Relaxed structures from a DFT study of a free-standing (111) film of 5 cation layers cut from monoclinic (P21/c) Hf0.5Zr0.5O2; Hf and Zr in alternate planes, with 3 H2O taken up on each face per 49 Å² cell

They can include metastable forms, forms that only their symmetry keeps from distorting, and reference structures, such as a clean host or a free molecule. Many lattices were held, and may come from another functional. Learned potentials proposed many of the starting structures, and made any amorphous part.

A film (12 H, 10 Hf, 46 O and 10 Zr atoms), relaxed in r2SCAN+rVV10:
78
Lattice="7.2949 0 0 -3.1298 6.7151 0 0 0 30.1" pbc="T T F"
H 2.473 2.722 6.989
H 3.361 5.046 7.045
O 1.655 2.228 7.148
H 0.888 2.854 7.08
H -1.366 3.734 7.275
O 3.98 4.519 7.561
O -0.533 3.52 7.721
H -2.038 5.661 7.778
H -0.525 2.06 8.153
O -1.263 6.104 8.207
O -0.391 1.142 8.578
O 1.637 5.441 8.571
O 3.585 2.016 8.932
Zr 1.721 1.166 9.246
Zr 5.056 0.581 9.405
Hf -0.161 4.678 9.428
Hf 3.224 4.179 9.477
O 1.303 3.201 9.86
O 5.219 4.213 10.044
O 0.036 6.603 10.336
O 3.063 5.923 10.586
O 5.521 1.624 11.096
O 1.09 0.98 11.276
O 3.279 3.326 11.49
O -0.118 4.381 11.665
Zr 5.26 3.415 12.035
Zr 1.393 2.94 12.139
Hf 6.541 0.242 12.325
Hf -0.487 6.464 12.39
O -2.375 5.519 12.747
O 1.501 6.527 12.904
O -0.463 2.204 13.169
O 2.376 1.478 13.419
O 1.873 3.956 13.858
O 4.671 3.249 14.118
O -0.41 5.573 14.328
O 3.458 6.681 14.532
Zr 1.561 5.686 14.901
Zr -2.323 5.214 14.979
Hf 2.819 2.535 15.124
Hf 6.225 2.058 15.199
O 4.322 1.087 15.561
O 0.91 2.158 15.737
O 3.114 4.484 16.007
O -1.339 3.78 16.248
O -1.839 6.258 16.689
O 0.951 5.526 16.95
O 6.294 1.204 17.158
O 2.86 2.249 17.348
Zr 0.976 1.282 17.711
Zr 4.377 0.79 17.774
Hf -0.898 4.807 17.967
Hf 2.528 4.322 18.065
O 0.604 3.387 18.435
O 4.512 4.41 18.586
O 2.533 0.035 18.851
O 2.312 6.112 18.993
O 4.755 1.811 19.514
O 0.453 1.13 19.78
O 2.571 3.522 20.038
O -0.823 4.56 20.244
Zr 4.558 3.564 20.642
Hf 5.873 0.444 20.673
Zr 0.648 3.073 20.692
Hf -1.23 6.575 20.855
O 4.195 5.755 21.193
O 0.9 6.596 21.477
O 6.15 2.282 21.55
O 1.789 1.617 21.891
H 1.037 5.702 21.934
H 2.552 2.061 22.337
O 1.043 4.23 22.412
O 3.804 3.237 22.579
H 1.876 4.017 22.861
O -1.134 5.551 22.92
H -0.368 4.923 23.012
H 4.431 2.71 23.087
H -1.957 5.078 23.111

A film (12 H, 10 Hf, 46 O and 10 Zr atoms), relaxed in r2SCAN+rVV10:
78
Lattice="7.2949 0 0 -3.1298 6.7151 0 0 0 30.3" pbc="T T F"
H 1.083 6.681 7.004
O 4.668 0.812 7.13
H 3.57 4.798 7.076
H 3.962 1.467 7.291
H -1.547 3.714 7.628
O 4.168 4.532 7.78
O -0.61 3.519 7.88
H -1.917 5.713 7.949
H -0.518 2.533 8.087
O -1.108 6.141 8.333
O 1.679 5.357 8.74
O -0.256 1.133 8.791
O 3.434 2.054 9.039
Zr 5.197 0.586 9.441
Zr 1.659 1.116 9.541
Hf 3.23 4.134 9.621
Hf -0.113 4.71 9.673
O 1.272 3.184 10.066
O 5.242 4.23 10.207
O 0.081 6.602 10.54
O 3.076 5.926 10.727
O 5.535 1.632 11.204
O 1.106 0.963 11.519
O 3.28 3.326 11.65
O -0.112 4.39 11.868
Zr 5.26 3.399 12.193
Zr 1.401 2.949 12.345
Hf 6.519 0.23 12.471
Hf -0.478 6.463 12.588
O -2.382 5.511 12.924
O 1.503 6.538 13.092
O -0.476 2.195 13.329
O 2.392 1.491 13.612
O 1.882 3.968 14.044
O 4.675 3.246 14.292
O -0.405 5.577 14.518
O 3.46 6.682 14.71
Zr -2.324 5.213 15.15
Zr 1.57 5.697 15.096
Hf 2.828 2.54 15.316
Hf 6.228 2.055 15.37
O 4.325 1.089 15.748
O 0.912 2.162 15.913
O 3.118 4.489 16.193
O -1.34 3.778 16.426
O -1.839 6.257 16.867
O 0.953 5.528 17.136
O 6.295 1.204 17.336
O 2.86 2.251 17.533
Zr 0.974 1.28 17.889
Zr 4.379 0.792 17.962
Hf -0.902 4.805 18.143
Hf 2.527 4.323 18.252
O 0.602 3.388 18.617
O 4.511 4.409 18.77
O 2.532 0.034 19.031
O 2.314 6.114 19.178
O 4.755 1.813 19.699
O 0.452 1.13 19.961
O 2.57 3.524 20.222
O -0.824 4.56 20.427
Zr 4.558 3.566 20.827
Hf 5.874 0.444 20.858
Zr 0.646 3.073 20.875
Hf -1.23 6.575 21.036
O 4.196 5.756 21.377
O 6.15 2.282 21.736
O 0.899 6.598 21.66
O 1.787 1.617 22.073
H 1.036 5.702 22.116
H 2.548 2.06 22.521
O 1.043 4.231 22.594
O 3.802 3.238 22.763
H 1.877 4.019 23.041
O -1.133 5.554 23.104
H -0.368 4.925 23.196
H 4.428 2.713 23.273
H -1.956 5.082 23.296

A film (12 H, 10 Hf, 46 O and 10 Zr atoms), relaxed in r2SCAN+rVV10:
78
Lattice="7.2949 0 0 -3.1298 6.7151 0 0 0 30.3" pbc="T T F"
H 2.47 2.726 6.991
H 3.354 5.052 7.047
O 1.652 2.232 7.149
H 0.885 2.86 7.08
H -1.364 3.746 7.27
O 3.973 4.525 7.563
O -0.532 3.532 7.718
H -2.048 5.664 7.784
H -0.531 2.076 8.154
O -1.275 6.109 8.214
O -0.399 1.158 8.582
O 1.632 5.449 8.575
O 3.578 2.023 8.938
Zr 1.713 1.173 9.248
Zr 5.051 0.588 9.409
Hf -0.167 4.684 9.432
Hf 3.219 4.187 9.48
O 1.299 3.209 9.863
O 5.216 4.208 10.043
O 0.03 6.607 10.34
O 3.071 5.936 10.58
O 5.503 1.623 11.108
O 1.085 0.988 11.279
O 3.271 3.35 11.498
O -0.125 4.383 11.671
Zr 5.254 3.419 12.038
Zr 1.389 2.944 12.144
Hf 6.537 0.243 12.329
Hf -0.488 6.469 12.394
O -2.376 5.524 12.751
O 1.502 6.511 12.904
O -0.466 2.202 13.173
O 2.39 1.488 13.412
O 1.853 3.948 13.876
O 4.669 3.252 14.122
O -0.415 5.599 14.34
O 3.453 6.676 14.541
Zr 1.56 5.683 14.909
Zr -2.322 5.212 14.984
Hf 2.818 2.53 15.131
Hf 6.225 2.056 15.204
O 4.327 1.087 15.567
O 0.916 2.123 15.735
O 3.116 4.473 16.014
O -1.31 3.789 16.233
O -1.866 6.238 16.714
O 0.955 5.526 16.958
O 6.287 1.245 17.182
O 2.858 2.235 17.357
Zr 0.979 1.271 17.717
Zr 4.38 0.78 17.784
Hf -0.89 4.79 17.972
Hf 2.541 4.311 18.077
O 0.62 3.38 18.435
O 4.534 4.342 18.59
O 2.537 0.006 18.86
O 2.368 6.12 18.968
O 4.679 1.751 19.568
O 0.484 1.139 19.8
O 2.566 3.565 20.064
O -0.798 4.539 20.249
Hf 5.885 0.429 20.674
Zr 0.676 3.056 20.704
Zr 4.587 3.537 20.657
Hf -1.216 6.541 20.869
O 4.211 5.757 21.162
O 6.171 2.256 21.53
O 0.943 6.506 21.514
O 1.874 1.598 21.901
H 1.072 5.739 22.116
H 2.649 1.998 22.352
O 3.879 3.396 22.58
O 0.963 4.095 22.554
H 3.12 3.982 22.709
H -0.401 4.863 22.944
O -1.178 5.496 22.903
H -1.978 4.961 23.052
H 1.109 3.517 23.309
